Relaxed structures: amorphous Y67Hf25Si8 oxynitride with 12% N

A learned potential made each cell by melting and quenching, and DFT then relaxed it at 0 K.

A cell of the glass, with its volume free (Hf10N7O53Si3Y25), relaxed in r2SCAN+rVV10:
98
Lattice="11.1679 0 0 0 11.1679 0 0 0 11.1679" pbc="T T T"
Y 3.817 1.156 0.049
N 9.93 8.713 0.201
O 2.44 3.042 0.441
Y 0.969 9.835 0.484
O 10.66 3.332 1.136
N 1.436 5.489 1.072
Y 10.634 6.62 1.073
O 7.255 8.963 1.121
Y 6.877 0.136 1.434
O 4.138 8.428 1.361
Si 8.847 9.094 1.448
O 2.352 0.08 1.463
Hf 2.634 7.055 1.534
N 4.256 5.321 1.641
Hf 6.175 3.359 1.719
N 7.929 2.192 1.756
O 5.146 1.578 1.987
O 7.591 4.895 1.975
O 0.971 8.195 2.082
O 9.122 10.498 2.223
Hf 9.161 3.634 2.588
Y 1.285 3.779 2.619
O 9.246 7.962 2.579
O 10.164 5.48 2.891
Si 2.163 0.385 3.048
O 2.405 2.007 3.291
Y 4.715 9.004 3.439
O 3.188 7.084 3.489
O 0.651 0.018 3.568
Hf 4.714 5.593 3.621
Y 8.054 6.453 3.575
O 6.239 10.63 3.593
O 5.981 7.075 3.743
Y 10.744 9.251 3.689
O 5.586 3.726 3.792
O 10.662 2.988 3.851
N 3.319 10.721 3.971
Y 4.563 1.484 4.101
O 8.373 4.331 4.55
O 1.453 5.137 4.636
Y 7.668 0.12 5.088
Y 10.473 5.032 5.161
O 9.746 10.508 5.21
Y 10.863 1.376 5.332
O 0.964 8.486 5.31
Hf 2.374 6.997 5.361
O 9.185 7.016 5.357
O 3.948 5.4 5.505
O 6.032 1.56 5.758
O 3.855 8.341 5.813
O 3.277 2.122 5.936
Y 6.827 3.553 5.879
Y 2.599 10.202 6.006
O 8.76 1.926 6.507
O 0.255 3.171 6.52
Y 2.273 3.951 6.453
O 0.887 0.172 6.789
O 7.31 10.316 6.9
O 6.194 7.011 7.002
Y 10.696 9.48 6.971
O 2.165 6.162 7.185
O 10.335 5.489 7.346
O 4.254 10.794 7.258
Y 8.371 6.734 7.382
Y 5.649 9.061 7.423
Hf 4.392 1.596 7.529
O 5.012 3.761 7.554
O 7.655 4.552 7.737
Y 4.466 6.01 7.745
Y 9.714 3.54 8.029
O 1.607 8.819 8.043
Y 7.906 0.733 8.374
N 9.875 8.042 8.385
O 9.906 10.831 8.509
O 6.019 1.69 8.701
Y 0.511 6.676 8.687
Y 0.985 0.785 8.949
O 3.021 1.758 8.954
O 4.106 8.321 9.042
Hf 6.367 3.622 9.241
O 7.089 8.684 9.229
Si 2.59 8.882 9.345
O 11.087 2.654 9.511
O 2.287 4.856 9.502
O 8.267 2.736 9.577
O 5.253 5.433 9.692
Hf 8.975 9.325 9.682
O 2.454 10.387 9.966
O 10.651 5.51 10.255
O 1.907 7.918 10.529
O 8.167 11.166 10.523
Hf 0.845 4.065 10.7
O 0.035 0.345 10.86
Y 5.569 8.681 10.888
N 5.329 3.148 11.001
Hf 3.831 4.542 10.982
O 5.314 10.749 11.136
Y 9.542 1.66 11.155

A cell of the glass, with its volume free (Hf9N7O51Si3Y25), relaxed in r2SCAN+rVV10:
95
Lattice="11.0596 0 0 0 11.0596 0 0 0 11.0596" pbc="T T T"
O 1.386 5.014 0.144
O 7.139 2.955 0.228
O 5.911 8.455 0.169
Hf 4.065 9.363 0.466
O 10.94 10.646 0.541
O 7.577 6.035 0.617
Si 1.337 0.267 0.954
O 9.999 2.243 1.011
O 8.993 8.633 0.994
O 10.241 6.188 1.214
Si 0.568 5.439 1.485
Y 0.01 8.579 1.644
Y 7.176 9.805 1.554
N 2.212 10.01 1.577
O 3.855 7.759 1.722
Y 5.761 6.703 1.823
O 5.042 10.414 2.023
Y 7.816 2.251 2.233
N 1.199 1.313 2.302
Y 3.845 1.293 2.251
Si 11.018 2.441 2.291
O 5.677 2.312 2.432
O 0.414 4.061 2.416
O 1.334 6.498 2.472
O 8.13 0.232 2.899
N 6.462 8.157 3.226
Y 4.157 9.106 3.542
O 10.02 2.363 3.572
O 4.803 5.549 3.558
O 3.27 2.999 3.718
N 10.651 9.512 3.722
Y 2.569 5.125 3.862
Hf 1.378 10.641 3.857
O 3.378 0.21 4.062
O 7.687 3.396 4.168
Y 5.415 3.536 4.208
Y 9.446 0.412 4.615
Y 9.71 4.491 4.556
Y 8.164 8.438 4.575
O 9.458 6.645 4.782
O 2.12 9.112 4.924
O 0.69 5.201 5.238
Y 0.372 7.715 5.179
O 0.797 0.791 5.322
O 2.864 6.677 5.4
Y 5.354 6.659 5.543
O 5.409 1.717 5.625
O 4.914 9.012 5.562
O 7.674 10.401 5.643
Y 3.016 1.806 5.736
O 3.243 4.044 6.223
O 6.011 4.567 6.223
O 7.197 7.513 6.36
Hf 5.668 10.805 6.358
Y 7.341 2.66 6.469
O 9.388 1.732 6.553
O 8.966 4.477 6.568
N 9.959 8.677 6.815
Hf 1.879 5.407 6.907
Y 3.149 8.684 6.939
O 3.753 11.029 6.944
Y 8.851 6.637 7.238
Y 0.129 0.842 7.461
O 4.446 6.818 7.555
N 1.336 7.293 7.719
O 6.844 0.809 7.767
O 1.931 1.917 7.841
Y 8.129 9.879 7.841
O 0.425 4.293 7.93
Y 4.725 4.393 8.018
O 5.903 9.563 8.003
O 1.499 10.149 8.1
Hf 9.61 3.736 8.307
Hf 0.104 8.803 8.448
O 7.47 3.267 8.636
O 2.743 4.992 8.825
Y 3.192 0.44 8.985
O 9.947 10.601 8.955
O 4.337 2.469 9.096
Y 5.761 7.745 9.109
O 8.169 7.95 9.11
O 10.491 2.176 9.324
N 9.121 5.344 9.421
Y 1.628 3.255 9.57
O 5.7 5.513 9.673
O 3.483 8.533 9.717
Y 6.22 1.48 9.812
Y 2.111 6.782 9.865
Hf 7.335 4.603 10.267
O 0.072 7.83 10.3
O 4.611 0.103 10.609
Hf 9.706 0.76 10.593
O 1.841 1.17 10.73
Hf 9.086 7.072 10.771
O 7.843 0.279 10.891

A cell of the glass, with its volume free (Hf9N7O51Si3Y25), relaxed in r2SCAN+rVV10:
95
Lattice="11.1186 0 0 0 11.1186 0 0 0 11.1186" pbc="T T T"
Y 0.758 8.531 0
O 9.17 4.913 0.293
N 6.156 10.701 0.254
O 3.467 2.139 0.387
O 9.862 1.643 0.827
Y 4.237 9.336 0.938
Hf 4.702 6.168 1.009
O 0.856 3.458 1.082
O 10.954 10.224 1.296
Hf 7.751 5.643 1.498
Hf 2.802 3.689 1.641
O 6.349 7.306 1.565
Y 0.862 1.057 1.701
O 8.178 9.931 1.804
Si 6.755 10.737 1.832
Y 11.085 5.725 1.957
O 2.766 10.621 2.085
O 3.613 7.623 2.278
O 0.54 7.864 2.296
N 4.451 4.729 2.458
O 7.438 4.047 2.581
O 7.016 0.999 2.715
Y 9.017 2.389 2.78
O 5.62 10.029 2.85
N 8.806 6.868 2.871
Y 9.85 8.97 2.851
O 2.526 2.276 3.089
O 1.77 5.003 3.062
Y 4.059 0.823 3.262
O 10.087 4.232 3.389
N 10.975 1.526 3.542
Y 1.861 9.166 3.519
Y 6.814 7.965 3.748
Y 3.415 6.183 3.993
Y 5.898 4.029 4.093
Y 0.757 3.468 4.418
O 11.05 9.842 4.4
O 5.553 6.402 4.54
O 5.393 1.858 4.781
Hf 6.964 0.461 4.927
O 8.599 1.454 4.943
Y 9.125 5.592 4.872
O 7.731 9.755 4.873
O 3.304 10.662 4.902
O 2.112 7.652 4.998
Hf 10.548 0.534 5.246
O 7.488 4.337 5.571
O 0.052 5.632 5.689
O 7.848 7.223 5.719
O 2.208 3.687 6.066
O 4.593 4.481 6.059
O 1.18 0.318 6.327
O 10.689 2.391 6.321
Si 2.731 10.924 6.39
Hf 1.048 7.064 6.556
Y 6.313 5.93 6.759
O 6.73 0.749 6.947
Si 3.215 4.611 6.963
O 10.65 8.306 6.987
Y 8.559 8.896 6.966
Y 5.168 2.391 7.099
O 9.647 10.946 7.053
O 3.384 0.984 7.299
O 2.576 9.562 7.277
N 2.696 6.121 7.431
Y 8.673 1.988 7.475
Y 1.3 2.384 7.666
O 5.184 7.462 8.007
Y 0.342 10.023 8.172
O 3.475 3.653 8.307
N 6.42 3.902 8.329
O 7.805 6.538 8.502
Hf 3.51 8.374 8.719
O 9.239 3.547 8.84
O 7.471 9.412 8.827
O 1.492 7.846 8.937
O 0.817 3.879 9.109
O 4.709 9.984 9.06
O 5.151 1.569 9.24
O 1.094 0.848 9.262
Hf 6.445 11.117 9.317
Hf 7.803 4.803 9.434
O 8.222 0.955 9.454
Y 1.88 5.601 9.599
Y 6.446 7.752 9.731
Y 3.213 0.571 9.804
O 10.33 9.438 9.885
Y 4.913 3.576 10.093
O 2.608 9.679 10.534
Y 10.503 3.3 10.585
O 4.282 7.584 10.571
N 6.349 5.322 10.943
Y 9.218 10.843 11.038
O 3.378 4.933 11.083
O 0.575 6.338 11.113

A cell of the glass, with its volume free (Hf9N7O51Si3Y25), relaxed in r2SCAN+rVV10:
95
Lattice="10.8508 0 0 0 10.8508 0 0 0 10.8508" pbc="T T T"
O 8.579 0.486 0.014
O 3.782 1.601 0.374
O 9.001 3.736 0.375
O 3.112 6.865 0.515
O 2.467 9.529 0.466
O 10.828 10.282 0.734
Y 7.728 2.144 1.095
O 3.734 4.207 1.165
O 0.494 5.644 1.213
Hf 9.721 7.42 1.171
Si 9.278 10.421 1.193
O 0.454 2.524 1.339
N 8.361 9.014 1.268
Y 1.886 0.702 1.372
Hf 4.712 5.927 1.494
Hf 1.792 4.042 1.73
O 6.177 4.434 1.826
O 8.501 6.124 2.031
Y 4.803 2.593 2.241
Y 2.137 8.072 2.182
Y 6.038 9.605 2.22
O 6.305 0.935 2.273
Y 9.757 4.374 2.543
O 5.868 7.328 2.522
O 9.198 0.309 2.669
O 2.733 2.422 2.731
N 10.722 8.1 2.854
O 3.353 6.194 2.99
O 3.901 9.342 3.065
O 8.249 2.957 3.152
N 1.32 0.046 3.558
O 0.826 4.218 3.588
Y 8.008 7.52 3.918
Hf 10.377 10.025 3.949
O 5.639 2.845 4.277
O 6.99 9.573 4.325
Y 7.692 1.186 4.398
Y 4.533 7.366 4.389
Y 1.637 2.362 4.603
Y 7.18 4.373 4.696
O 9.253 5.486 4.675
Hf 2.835 10.141 4.699
O 2.184 8.084 4.811
Y 0.279 6.827 4.9
O 6.497 6.499 5.267
N 9.584 8.567 5.284
O 9.622 0.469 5.406
N 3.274 1.075 5.604
O 4.463 9.204 5.734
O 3.172 3.752 5.751
Hf 4.746 2.419 6.016
O 8.302 3.046 5.958
O 6.336 1.08 6.217
O 1.234 5.362 6.305
O 3.828 6.272 6.287
O 0.612 2.322 6.535
Y 6.321 9.715 6.637
O 1.68 10.06 6.621
Y 10.131 4.036 6.698
Si 2.787 5.039 6.656
O 5.84 3.979 6.889
Si 9.447 8.523 6.955
Y 3.003 8.257 7.076
O 10.375 7.142 7.227
Hf 10.31 0.751 7.387
Y 6.025 6.142 7.499
Hf 2.555 0.783 7.649
O 7.944 7.929 7.572
Y 7.216 2.485 7.953
O 5.166 8.061 8.099
N 9.761 9.723 8.119
O 4.184 2.031 8.166
O 9.349 2.252 8.29
O 2.988 4.91 8.273
O 7.862 5.044 8.418
O 6.798 0.054 8.541
O 3.546 10.222 8.664
O 10.571 4.86 8.846
Hf 9.295 6.435 8.782
N 0.934 0.915 8.93
O 2.166 7.831 8.957
Y 0.837 9.524 9.624
Y 5.073 0.603 9.819
Y 4.002 3.66 9.828
Y 7.744 9.334 9.768
Y 1.475 5.966 9.881
Y 10.752 2.832 10.025
Y 4.063 8.328 10.046
O 10.627 7.477 10.143
O 6.305 2.729 10.157
O 5.264 5.75 10.242
O 8.108 7.053 10.278
O 1.839 3.851 10.443
Y 7.302 5.085 10.835
O 5.717 9.575 10.839

A cell of the glass, with its volume free (Hf10N7O53Si3Y25), relaxed in r2SCAN+rVV10:
98
Lattice="11.0782 0 0 0 11.0782 0 0 0 11.0782" pbc="T T T"
O 1.937 3.158 0.047
O 7.428 2.609 0.109
O 10.753 5.489 0.121
Hf 0.957 7.019 0.068
Y 2.716 1.079 0.318
O 10.252 8.094 0.26
O 1.807 8.915 0.258
Y 11.018 10.31 0.318
O 7.539 5.554 0.443
Y 5.582 9.81 0.551
Y 4.468 6.428 0.802
O 8.948 0.289 0.88
Y 5.398 2.849 1.164
O 10.455 2.872 1.217
O 4.769 0.713 1.453
Hf 8.694 2.125 1.736
Y 8.635 8.909 1.683
Y 1.35 4.209 1.872
Si 7.483 5.575 2.049
O 1.656 6.708 2.088
O 4.549 8.354 2.061
O 1.986 11.006 2.118
Y 2.491 8.828 2.301
O 3.569 4.409 2.41
O 6.801 9.696 2.518
O 6.758 2.07 2.631
N 5.893 5.53 2.588
O 10.488 9.575 2.625
O 8.385 4.362 2.682
O 8.119 6.955 2.775
O 1.686 2.32 3.088
Y 5.614 0.297 3.506
Si 4.586 5.016 3.54
Si 2.075 0.773 3.574
O 9.152 1.98 3.757
O 0.319 4.438 3.841
Y 5.988 7.818 3.825
Y 9.63 5.583 4.244
O 3.991 6.407 4.223
N 3.527 0.647 4.424
Hf 10.995 2.313 4.373
Y 7.187 3.269 4.428
O 1.978 8.862 4.375
Hf 0.083 9.5 4.529
N 0.722 0.411 4.562
O 5.054 3.918 4.643
Y 1.699 6.324 4.572
O 10.757 7.419 4.622
O 5.498 9.624 5.022
O 6.311 1.477 5.334
O 2.728 4.529 5.74
O 6.274 6.691 5.709
N 8.44 4.495 5.79
Y 4.027 2.298 5.915
Y 3.402 9.732 5.991
N 10.957 2.578 6.372
O 0.232 5.678 6.444
O 2.403 7.373 6.477
N 10.852 9.388 6.609
Y 6.608 10.777 6.627
Y 4.349 6.193 6.651
Hf 1.269 3.949 6.947
Y 8.007 6.328 7
O 4.602 0.45 7.169
O 8.611 0.313 7.28
Y 8.908 2.807 7.304
Hf 0.499 7.493 7.279
O 7.47 8.732 7.292
O 2.446 2.283 7.53
O 4.597 8.382 7.738
O 2.205 10.19 7.683
Hf 9.285 9.521 7.816
Y 0.76 0.725 7.87
O 4.486 4.604 8.202
O 9.639 7.428 8.181
O 6.727 2.174 8.518
O 6.863 6.424 8.842
O 1.346 4.433 8.865
O 8.851 4.535 8.912
Hf 5.057 0.895 9.021
O 10.022 1.941 9.017
Hf 6.226 8.376 8.991
O 1.189 7.533 9.144
Y 2.925 8.989 9.293
N 6.45 10.511 9.322
Y 6.676 4.218 9.535
O 9.834 10.239 9.539
Y 8.276 0.796 9.79
Hf 3.221 4.148 9.751
O 1.148 0.466 10.1
O 4.271 2.342 10.231
Y 10.819 3.539 10.191
Y 8.938 6.633 10.217
O 3.914 10.743 10.204
O 4.743 8.078 10.408
O 2.669 5.836 10.801
O 4.994 4.604 10.902
O 7.432 8.413 10.863

A cell of the glass, with its volume free (Hf10N8O53Si3Y26), relaxed in r2SCAN+rVV10:
100
Lattice="11.1287 0 0 0 11.1287 0 0 0 11.1287" pbc="T T T"
N 6.17 9.59 0.06
N 6.788 4.031 0.159
N 3.801 5.325 0.189
Y 8.551 2.548 0.473
O 2.894 2.341 0.591
N 1.109 4.792 0.777
Y 10.708 9.364 0.922
Hf 1.999 6.591 0.978
Y 7.573 7.97 1.234
Hf 7.376 11.07 1.291
Y 4.182 9.245 1.524
Y 0.886 2.468 1.632
Y 4.668 1.729 1.666
Y 5.653 5.322 1.767
O 0.395 0.262 1.914
O 10.013 3.177 1.939
Y 10.267 5.341 1.888
O 1.896 9.343 1.929
O 8.636 9.659 2.093
O 8.119 6.127 2.228
O 0.328 7.234 2.257
O 5.657 7.706 2.294
N 7.723 1.55 2.454
O 5.431 10.898 2.576
O 3 6.584 2.759
Si 1.553 10.688 2.811
O 4.847 3.582 2.903
O 2.873 0.513 3.002
O 1.55 3.375 3.49
Y 3.105 4.697 3.897
Y 1.588 7.888 3.897
O 3.778 8.961 3.905
Hf 8.795 0.991 4.094
O 5.902 5.758 4.058
O 10.22 5.213 4.183
O 1.074 10.048 4.236
Y 8.331 6.239 4.374
Hf 4.369 10.909 4.417
Hf 5.418 7.758 4.46
O 10.698 1.26 4.581
Y 11.077 3.361 4.934
Y 6.104 3.521 4.938
O 5.257 1.457 5.136
O 9.974 7.772 5.183
O 8.181 10.589 5.164
O 1.79 6.087 5.386
O 7.221 7.826 5.429
O 8.193 2.262 5.507
O 5.514 9.834 5.679
O 4.075 4.049 5.791
O 3.122 0.076 6.04
O 7.6 4.879 5.995
Y 0.887 0.214 6.108
O 4.537 7.108 6.098
Hf 8.958 9.082 6.328
Y 10.976 6.265 6.36
O 1.477 2.628 6.452
Y 6.742 0.501 6.726
Y 3.654 2.137 6.802
N 10.306 4.234 7.019
O 10.571 10.012 6.998
Y 3.16 5.634 7.205
Y 6.589 6.399 7.28
Hf 8.325 3.449 7.389
Y 4.198 9.241 7.406
N 6.378 2.574 7.52
O 8.594 7.624 7.851
O 8.175 10.438 7.905
O 0.422 7.45 8.126
O 0.666 1.013 8.187
Hf 0.368 3.049 8.255
O 4.962 5.26 8.445
O 3.118 7.481 8.392
O 5.778 8.069 8.395
O 2.553 10.104 8.537
O 9.418 2.309 8.733
O 1.703 4.592 8.675
O 5.445 10.779 8.737
O 7.75 4.933 8.802
Y 9.981 0.133 9.03
O 3.466 2.409 8.996
Y 7.387 9.05 9.326
Hf 1.655 8.516 9.38
Y 5.548 3.147 9.479
Y 10.002 6.826 9.523
Y 2.151 0.709 9.932
Y 4.648 6.886 9.946
O 0.495 10.173 10.217
O 0.727 2.512 10.303
Si 5.383 10.964 10.398
Si 7.634 5.185 10.45
Hf 2.417 3.985 10.558
O 6.89 6.661 10.615
O 9.095 8.442 10.678
O 0.528 7.515 10.824
O 9.224 5.231 10.896
N 6.105 1.252 11.019
O 3.079 8.075 10.97
O 8.908 0.352 11.06
O 3.868 10.925 11.08
